Relaxed structures: I4/mmm Sr4P2O(001) on P42/mnm SnO2(100)

2 cells of Sr4P2O(001) on 3 of SnO2(100), with [010] along [010]; the film is strained by +0.2% and −0.9% in the plane and +0.3% along its normal. The learned potential PET-MAD placed the film on the substrate, for up to three pairs of terminations. DFT then relaxed up to 6 Å on each side of the interface, with the rest of the substrate held and the rest of the film rigid, and the same atoms of each slab alone.

The interface (54 O, 12 P, 24 Sn and 24 Sr atoms), relaxed in r2SCAN+rVV10:
114
Lattice="0 4.7519 0 -9.6145 0 0 0 0 56" pbc="T T F"
O -6.41 1.725 6.992
O -3.206 1.725 6.992
O -0.001 1.725 6.992
Sn -8.013 2.321 8.026
Sn -4.808 2.321 8.026
Sn -1.603 2.321 8.026
O -6.41 3.425 8.886
O -3.205 3.425 8.886
O 0 3.425 8.886
O -8.013 0.973 9.543
O -4.809 0.973 9.543
O -1.604 0.973 9.543
Sn -6.411 0.005 10.428
Sn -3.206 0.005 10.428
Sn -0.001 0.005 10.428
O -8.013 3.822 11.336
O -4.809 3.822 11.336
O -1.604 3.822 11.336
O -6.41 1.451 11.887
O -3.205 1.451 11.887
O 0 1.451 11.887
Sn -8.012 2.376 12.8
Sn -4.807 2.376 12.8
Sn -1.602 2.376 12.8
O -6.41 3.3 13.724
O -3.205 3.3 13.724
O 0 3.3 13.724
O -8.012 0.923 14.252
O -4.807 0.923 14.252
O -1.602 0.923 14.252
Sn -6.41 0 15.176
Sn -3.205 0 15.176
Sn 0 0 15.176
O -8.012 3.828 16.1
O -4.807 3.828 16.1
O -1.602 3.828 16.1
O -6.41 1.452 16.628
O -3.205 1.452 16.628
O 0 1.452 16.628
Sn -8.012 2.376 17.552
Sn -4.807 2.376 17.552
Sn -1.602 2.376 17.552
O -6.41 3.3 18.476
O -3.205 3.3 18.476
O 0 3.3 18.476
O -8.012 0.923 19.004
O -4.807 0.923 19.004
O -1.602 0.923 19.004
Sn -6.41 0 19.928
Sn -3.205 0 19.928
Sn 0 0 19.928
O -7.996 3.8 20.815
O -4.817 3.805 20.841
O -1.606 3.795 20.772
O -9.584 1.373 21.444
O -6.389 1.437 21.45
O -3.246 1.403 21.437
Sn -1.616 2.36 22.199
Sn -7.956 2.41 22.333
Sn -4.838 2.429 22.4
O -0.019 3.383 22.981
O -3.162 3.41 23.076
O -6.422 3.435 23.296
O -1.601 1.126 23.846
O -8.012 1.115 23.942
O -4.781 1.112 24.006
Sn -0.007 4.72 24.423
Sn -3.16 4.712 24.603
Sn -6.444 0.02 25.058
O -1.523 3.821 25.45
O -8.225 3.8 25.517
O -4.682 3.782 25.507
Sr -9.595 2.968 27.24
Sr -4.132 2.831 27.497
P -6.611 0.762 27.748
P -1.989 0.672 28.149
Sr -6.768 3.052 29.965
Sr -9.166 0.66 30.084
Sr -4.348 0.64 30.193
O -9.153 3.035 30.23
O -4.371 3.017 30.25
Sr -1.945 3.045 30.274
P -6.758 0.656 32.262
P -1.951 0.656 32.262
Sr -9.162 3.032 32.9
Sr -4.355 3.032 32.9
Sr -6.758 0.656 35.3
Sr -1.951 0.656 35.3
P -9.162 3.032 35.938
P -4.355 3.032 35.938
Sr -9.162 0.656 38.1
O -6.758 0.656 38.1
Sr -4.355 0.656 38.1
O -1.951 0.656 38.1
Sr -6.758 3.032 38.1
Sr -1.951 3.032 38.1
P -9.162 3.032 40.261
P -4.355 3.032 40.261
Sr -6.758 0.656 40.9
Sr -1.951 0.656 40.9
Sr -9.162 3.032 43.299
Sr -4.355 3.032 43.299
P -6.758 0.656 43.938
P -1.951 0.656 43.938
Sr -9.166 0.656 46.145
Sr -4.359 0.656 46.145
Sr -6.76 3.032 46.159
Sr -1.952 3.032 46.159
O -9.163 3.031 46.274
O -4.356 3.031 46.274
P -6.763 0.65 48.302
P -1.956 0.65 48.302
Sr -9.162 3.043 48.87
Sr -4.355 3.043 48.87

The strained slab of I4/mmm Sr4P2O(001) alone (6 O, 12 P and 24 Sr atoms), relaxed in r2SCAN+rVV10:
42
Lattice="0 4.7519 0 -9.6145 0 0 0 0 34.56" pbc="T T F"
Sr -9.122 3.054 6.547
Sr -4.316 3.053 6.547
P -6.725 0.67 7.103
P -1.911 0.67 7.104
O -9.124 3.048 9.11
O -4.317 3.048 9.104
Sr -9.126 0.672 9.247
Sr -4.318 0.672 9.245
Sr -6.721 3.048 9.232
Sr -1.914 3.047 9.231
P -6.721 0.672 11.443
P -1.914 0.672 11.443
Sr -9.125 3.048 12.081
Sr -4.318 3.048 12.081
Sr -6.721 0.672 14.48
Sr -1.914 0.672 14.48
P -9.125 3.048 15.119
P -4.318 3.048 15.119
Sr -9.125 0.672 17.281
O -6.721 0.672 17.281
Sr -4.318 0.672 17.281
O -1.914 0.672 17.281
Sr -6.721 3.048 17.281
Sr -1.914 3.048 17.281
P -9.125 3.048 19.442
P -4.318 3.048 19.442
Sr -6.721 0.672 20.081
Sr -1.914 0.672 20.081
Sr -9.125 3.048 22.48
Sr -4.318 3.048 22.48
P -6.721 0.672 23.119
P -1.914 0.672 23.119
Sr -9.129 0.672 25.326
Sr -4.322 0.672 25.326
Sr -6.722 3.048 25.34
Sr -1.915 3.048 25.34
O -9.126 3.046 25.455
O -4.319 3.046 25.455
P -6.726 0.666 27.483
P -1.918 0.666 27.483
Sr -9.125 3.059 28.05
Sr -4.318 3.059 28.05
